Relaxed point defects in LuTlS2 (P63/mmc)

Each is one defect in a periodic cell, named by the atoms that it adds and removes. Nearby atoms may have rearranged, and its site needn't be the most stable one. Unless it was free, the lattice is the bulk crystal's, which may come from another functional.

One S vacancy (Lu14S27Tl14, charge +2), loosely relaxed in r2SCAN+rVV10:
55
Lattice="7.7774 6.7354 0 -1.9443 10.1031 0 0 0 14.9765" pbc="T T T"
Lu 0.048 6.671 0.027
Lu 3.919 6.807 0.025
Lu 1.88 10.103 0.032
Lu 3.886 13.46 0.034
S 1.982 5.579 1.474
S 5.883 5.636 1.454
S -0.05 8.973 1.468
S 3.904 9.03 1.472
S 5.83 12.299 1.461
S 1.895 12.388 1.468
Tl 3.902 4.487 3.721
Tl 1.942 7.858 3.73
Tl 3.886 11.244 3.728
Tl 5.818 14.585 3.717
Tl 5.853 7.878 3.948
Tl -0.041 11.239 3.947
Tl 0.007 4.459 3.954
S 1.931 5.604 5.997
S 5.837 5.643 6.005
S -0.011 9.003 5.997
S 3.904 8.976 6.001
S 1.916 12.34 6.002
S 5.85 12.335 6.004
S -0.006 2.25 6.058
Lu 1.952 3.374 7.512
Lu 0.006 6.737 7.482
Lu 3.888 6.741 7.486
Lu 7.776 6.733 7.517
Lu 1.94 10.097 7.483
Lu 5.822 10.112 7.516
Lu 3.885 13.473 7.462
S 0.007 4.499 8.958
S 3.907 4.497 8.96
S 1.946 7.859 8.96
S 5.825 7.862 8.962
S 0.007 11.219 8.958
S 3.871 11.238 8.962
S 5.833 14.575 8.959
Tl 5.87 5.642 11.14
Tl 5.843 12.302 11.142
Tl 1.894 12.364 11.141
Tl 0.002 2.246 11.234
Tl 1.921 5.634 11.203
Tl 3.882 8.949 11.212
Tl 0.031 8.995 11.209
S 3.782 11.263 13.447
S 3.983 4.56 13.462
S 1.944 7.863 13.533
S 5.854 14.488 13.467
S 0.001 4.397 13.608
S 5.91 7.906 13.602
S -0.068 11.27 13.61
Lu 2.146 3.495 14.834
Lu 5.619 10.222 14.829
Lu 5.842 16.617 14.832

One S vacancy (Lu14S27Tl14, charge -2), loosely relaxed in r2SCAN+rVV10:
55
Lattice="7.7774 6.7354 0 -1.9443 10.1031 0 0 0 14.9765" pbc="T T T"
Lu 2.049 3.385 0.014
Lu -1.905 9.999 0.009
Lu 0.047 6.665 0.099
Lu 3.941 6.731 0.079
Lu 1.95 10.093 0.094
Lu 3.922 13.421 0.127
S 5.896 5.604 1.545
S 0.005 8.944 1.527
S 3.942 8.972 1.536
S 1.993 5.57 1.552
S 1.943 12.342 1.556
S 5.87 12.273 1.556
Tl 6.079 7.958 3.441
Tl 0.051 4.244 3.511
Tl -0.091 11.257 3.545
Tl 3.961 4.552 3.83
Tl 2.026 7.901 3.818
Tl 3.864 11.189 3.833
Tl 5.9 14.529 3.837
S 1.972 5.587 5.945
S 0.018 2.234 6.012
S 5.882 5.621 5.969
S 0.018 8.982 5.971
S 3.92 8.981 5.983
S 1.942 12.347 5.966
S 5.852 12.318 5.965
Lu 1.952 3.361 7.447
Lu 0.03 6.709 7.411
Lu 3.918 6.72 7.426
Lu 1.972 10.108 7.436
Lu 3.907 13.461 7.422
Lu -1.909 10.113 7.456
Lu 5.861 10.098 7.455
S 1.97 7.858 8.832
S 5.866 14.56 8.827
S 0.018 4.484 8.894
S 3.917 4.466 8.861
S 5.852 7.863 8.894
S 0.044 11.228 8.913
S 3.905 11.22 8.895
Tl -0.002 2.124 11.193
Tl 5.304 5.909 11.227
Tl 1.592 6.037 11.231
Tl 3.553 8.899 11.203
Tl -0.576 9.071 11.232
Tl 2.102 12.426 11.156
Tl 5.843 12.636 11.176
S 3.956 4.452 13.648
S 0.014 11.225 13.647
S 3.886 11.215 13.606
S 0.032 4.406 13.661
S 1.978 7.844 13.685
S 5.907 7.863 13.655
S 5.868 14.52 13.677
Lu 5.778 10.132 14.963

One Lu vacancy (Lu13S28Tl14, charge -3), relaxed in r2SCAN+rVV10:
55
Lattice="7.7774 6.7354 0 -1.9443 10.1031 0 0 0 14.9765" pbc="T T T"
Lu 5.871 10.042 0.006
Lu 1.875 10.102 0.002
Lu 3.927 13.53 0.004
S 1.937 5.615 1.399
S 3.906 8.985 1.465
S 1.934 12.333 1.464
S 5.826 12.365 1.467
S 0.015 2.384 1.564
S 5.702 5.549 1.567
S 0.113 8.902 1.552
Tl 0.025 4.546 3.618
Tl 3.824 4.481 3.611
Tl 1.979 7.81 3.615
Tl 5.877 7.832 3.569
Tl -0.038 11.196 3.565
Tl 5.837 14.641 3.572
Tl 3.889 11.227 3.809
S 0.009 2.249 6.007
S 5.826 5.616 6.011
S -0.001 8.973 6.014
S 3.895 8.988 6.011
S 1.946 12.335 6.018
S 5.826 12.352 6.016
S 1.942 5.612 6.055
Lu 0.002 0.002 7.484
Lu 1.947 3.357 7.485
Lu -0.004 6.739 7.488
Lu 3.895 6.742 7.483
Lu 1.941 10.092 7.486
Lu 5.845 10.097 7.48
Lu 3.89 13.478 7.485
S 3.895 11.22 8.912
S 0.013 4.484 8.952
S 3.892 4.499 8.951
S 1.943 7.848 8.959
S 5.836 7.863 8.956
S 0.013 11.22 8.959
S 5.83 14.589 8.96
Tl 1.948 5.609 11.166
Tl 0.002 2.194 11.399
Tl 5.877 5.639 11.4
Tl -0.039 9.004 11.399
Tl 3.86 9.026 11.356
Tl 5.813 12.288 11.353
Tl 2.013 12.353 11.358
S 5.723 7.933 13.419
S 0.138 11.288 13.403
S 5.819 14.453 13.404
S 0.015 4.472 13.502
S 3.903 4.501 13.504
S 1.934 7.851 13.501
S 3.895 11.22 13.571
Lu 1.91 3.306 14.966
Lu 3.959 6.731 14.968
Lu -0.034 6.798 14.96

One Tl vacancy (Lu14S28Tl13, charge -1), relaxed in r2SCAN+rVV10:
55
Lattice="7.7774 6.7354 0 -1.9443 10.1031 0 0 0 14.9765" pbc="T T T"
S -0.004 2.247 1.466
S 1.947 5.605 1.479
S 5.836 5.606 1.466
S -0.007 8.978 1.475
S 3.89 8.985 1.475
S 5.826 12.347 1.47
S 1.941 12.353 1.471
Tl -0.007 4.487 3.746
Tl 3.892 4.487 3.741
Tl 1.941 7.854 3.742
Tl 5.834 7.853 3.741
Tl -0.005 11.229 3.742
Tl 3.884 11.227 3.739
Tl 5.83 14.586 3.741
S -0.002 2.249 6.012
S 1.946 5.605 6.005
S 5.837 5.605 6.011
S -0.009 8.978 6.004
S 3.883 8.983 6.008
S 5.822 12.346 6.015
S 1.941 12.353 6.005
Lu 0.001 0.009 7.507
Lu 1.941 3.358 7.507
Lu 0.003 6.718 7.49
Lu 3.904 6.743 7.489
Lu 1.926 10.111 7.491
Lu 5.837 10.095 7.51
Lu 3.88 13.467 7.492
S 0.004 4.483 8.947
S 1.948 7.857 8.94
S 5.833 14.587 8.947
S 3.89 4.493 8.954
S 5.835 7.854 8.953
S -0.002 11.223 8.955
S 3.886 11.221 8.956
Tl 1.897 5.557 11.227
Tl 5.869 5.676 11.232
Tl -0.022 9.046 11.227
Tl 3.962 8.956 11.229
Tl 1.869 12.347 11.227
Tl 5.878 12.279 11.239
S 0.006 4.483 13.506
S 3.898 4.489 13.509
S 1.946 7.856 13.512
S 5.836 7.853 13.51
S 0.002 11.219 13.505
S 3.887 11.218 13.497
S 5.838 14.583 13.509
Lu 1.941 3.36 14.95
Lu 5.839 10.101 14.948
Lu 0.003 0.007 14.951
Lu 0.007 6.715 14.969
Lu 3.897 6.747 14.968
Lu 1.931 10.105 14.967
Lu 3.888 13.461 14.967

One interstitial S atom (Lu14S29Tl14, charge -2), relaxed in r2SCAN+rVV10:
57
Lattice="7.7774 6.7354 0 -1.9443 10.1031 0 0 0 14.9765" pbc="T T T"
Lu -1.88 10.041 0.502
S 0.337 8.802 1.291
S 3.915 8.985 1.283
S 1.992 12.297 1.324
S 5.848 12.337 1.315
S -0.004 2.473 1.407
S 5.604 5.503 1.363
S 1.96 5.597 1.365
S -1.701 9.856 3.257
Tl -0.069 4.651 3.65
Tl 3.729 4.445 3.681
Tl 1.89 7.979 3.727
Tl 3.827 11.124 3.691
Tl 5.054 14.211 3.728
Tl 1.907 1.723 3.753
Tl 5.791 7.968 3.759
S -0.029 2.317 6.059
S 1.948 5.636 6.063
S 5.78 5.63 6.086
S 0.071 8.981 6.091
S 5.843 12.332 6.125
S 1.995 12.353 6.131
S 3.863 9.013 6.168
Lu -1.921 10.113 7.412
Lu 1.949 3.389 7.516
Lu 0.016 6.763 7.518
Lu 3.887 6.75 7.548
Lu 1.936 10.113 7.578
Lu 5.832 10.116 7.576
Lu 3.905 13.487 7.553
S 0.019 4.501 9.012
S 3.897 4.487 9.011
S 5.879 7.836 8.967
S 1.953 7.862 9.05
S -0.037 11.248 8.968
S 5.852 14.645 8.958
S 3.908 11.256 9.076
Tl 1.966 5.583 11.174
Tl 4.006 8.925 11.221
Tl 1.866 12.319 11.23
Tl 5.89 12.446 11.213
Tl 0.012 2.178 11.297
Tl 5.902 5.634 11.296
Tl -0.049 9.021 11.285
S 1.987 7.821 13.296
S 3.943 11.237 13.323
S 0.042 4.45 13.367
S 3.901 4.463 13.367
S 5.963 7.777 13.561
S -0.078 11.168 13.561
S 5.858 14.688 13.569
Lu 0.043 6.704 14.84
Lu 3.892 6.736 14.845
Lu 1.992 10.078 14.801
Lu 5.847 10.092 14.84
Lu 1.975 3.354 14.887
Lu 3.897 13.456 14.853

One interstitial Lu atom (Lu15S28Tl14, charge +3), loosely relaxed in r2SCAN+rVV10:
57
Lattice="7.7774 6.7354 0 -1.9443 10.1031 0 0 0 14.9765" pbc="T T T"
S -0.001 2.108 1.464
S 1.945 5.617 1.48
S 5.949 5.69 1.464
S 3.849 8.99 1.475
S -0.125 9.053 1.462
S 5.843 12.314 1.478
S 1.966 12.381 1.472
Lu 7.773 6.738 2.996
Tl 3.884 11.227 3.505
Tl 0.074 4.4 3.7
Tl 3.932 4.6 3.701
Tl 1.826 7.838 3.697
Tl 5.356 8.145 4.093
Tl 0.479 11.498 4.089
Tl 5.828 14.044 4.087
S -0.005 2.205 5.922
S 5.878 5.639 5.922
S -0.036 9.015 5.922
S 1.942 5.614 5.955
S 3.823 9.006 6.047
S 5.837 12.29 6.048
S 1.992 12.388 6.041
Lu 0.003 0.006 7.482
Lu 1.942 3.401 7.475
Lu 0.036 6.733 7.473
Lu 3.865 6.712 7.476
Lu 1.912 10.127 7.535
Lu 5.832 10.071 7.531
Lu 3.91 13.49 7.532
S 0.007 4.491 8.919
S 3.888 4.498 8.931
S 5.82 7.831 8.928
S 1.946 7.857 8.925
S 3.895 11.228 8.95
S -0.016 11.254 8.934
S 5.863 14.595 8.924
Tl -0.012 2.275 11.162
Tl 5.816 5.589 11.164
Tl 0.028 8.974 11.158
Tl 3.844 8.984 11.216
Tl 5.855 12.308 11.214
Tl 1.97 12.379 11.213
Tl 1.944 5.613 11.262
S 5.77 7.877 13.441
S 0.053 11.274 13.445
S 5.853 14.526 13.444
S 0.003 4.454 13.545
S 3.922 4.509 13.545
S 1.913 7.869 13.546
S 3.892 11.227 13.512
Lu 0.001 0.002 14.619
Lu 1.945 10.136 14.949
Lu 1.985 3.388 14.959
Lu -0.006 6.691 14.96
Lu 3.855 6.766 14.958
Lu 5.804 10.088 14.95
Lu 3.919 13.457 14.952

One interstitial Tl atom (Lu14S28Tl15, charge +1), relaxed in r2SCAN+rVV10:
57
Lattice="7.7774 6.7354 0 -1.9443 10.1031 0 0 0 14.9765" pbc="T T T"
S -0.07 2.329 1.419
S 1.938 5.657 1.42
S 3.856 9.018 1.422
S 1.898 12.435 1.421
S 5.828 12.425 1.421
S 5.821 5.659 1.456
S -0.011 9.033 1.457
Tl 3.958 4.456 3.733
Tl 1.91 7.664 3.731
Tl 5.686 7.658 3.746
Tl 2.22 10.768 3.746
Tl 5.192 10.79 3.729
Tl -0.743 11.084 3.732
Tl 5.819 14.536 3.747
Tl 0.44 4.469 3.756
S 5.817 5.656 6.028
S -0.008 9.033 6.024
S -0.07 2.328 6.065
S 1.94 5.655 6.061
S 3.857 9.013 6.055
S 1.893 12.437 6.059
S 5.828 12.423 6.056
Lu 1.904 3.424 7.546
Lu -0.014 6.798 7.52
Lu 3.88 6.788 7.525
Lu 7.759 6.784 7.511
Lu 1.923 10.154 7.53
Lu 3.866 13.524 7.516
Lu 5.785 10.168 7.552
S 3.875 4.542 8.973
S -0.032 4.551 8.986
S 1.929 7.911 8.977
S 5.819 7.907 8.977
S -0.027 11.268 8.973
S 3.855 11.29 8.988
S 5.813 14.65 8.966
Tl -0.019 2.29 11.229
Tl 1.927 5.664 11.229
Tl 5.815 5.662 11.231
Tl -0.025 9.023 11.229
Tl 3.87 9.029 11.23
Tl 1.913 12.402 11.23
Tl 5.805 12.414 11.23
S -0.028 4.55 13.471
S 3.871 4.537 13.487
S 1.935 7.905 13.484
S 5.82 7.904 13.481
S -0.026 11.269 13.485
S 3.855 11.286 13.474
S 5.817 14.65 13.492
Lu 1.902 3.421 14.917
Lu -0.015 6.797 14.937
Lu 3.884 6.783 14.936
Lu 7.76 6.786 14.949
Lu 1.919 10.151 14.927
Lu 5.792 10.166 14.903
Lu 3.869 13.529 14.942

Tl in place of one Lu atom (Lu13S28Tl15, charge -2), loosely relaxed in r2SCAN+rVV10:
56
Lattice="7.7774 6.7354 0 -1.9443 10.1031 0 0 0 14.9765" pbc="T T T"
Lu 1.932 10.096 0
Lu 5.853 10.096 0.014
Lu 3.885 13.497 0.004
S 1.934 5.611 1.398
S 3.93 8.995 1.473
S 1.93 12.314 1.469
S 5.806 12.398 1.471
S 0.018 2.508 1.616
S 5.596 5.506 1.62
S 0.22 8.843 1.595
Tl 3.755 4.447 3.667
Tl 0.021 4.614 3.668
Tl 2.042 7.776 3.664
Tl 5.866 7.84 3.652
Tl -0.019 11.2 3.66
Tl 5.839 14.638 3.657
Tl 3.887 11.23 3.767
S 0.015 2.252 6.003
S 5.822 5.619 6.004
S -0.001 8.965 6.016
S 3.899 8.986 6.01
S 1.934 12.338 6.016
S 5.825 12.367 6.006
S 1.941 5.621 6.078
Lu 0.001 0.001 7.483
Lu 1.949 3.361 7.494
Lu -0.014 6.731 7.501
Lu 3.896 6.745 7.49
Lu 1.941 10.097 7.478
Lu 5.848 10.11 7.465
Lu 3.886 13.479 7.47
S 3.902 4.503 8.949
S 3.896 11.222 8.889
S 0.01 4.474 8.959
S 1.936 7.854 8.955
S 5.838 7.878 8.952
S 0.013 11.222 8.962
S 5.819 14.589 8.962
Tl 1.948 5.611 11.203
Tl -0.002 2.205 11.308
Tl 5.855 5.642 11.304
Tl -0.031 9.002 11.322
Tl 3.793 9.068 11.304
Tl 5.815 12.229 11.298
Tl 2.082 12.397 11.301
S 0.242 11.336 13.346
S 5.615 7.999 13.371
S 5.818 14.333 13.351
S 0.03 4.445 13.495
S 3.906 4.531 13.5
S 1.907 7.849 13.494
S 3.903 11.232 13.568
Tl 0.002 0.003 14.97
Lu 1.95 3.343 14.962
Lu -0.017 6.746 14.952
Lu 3.906 6.749 14.969
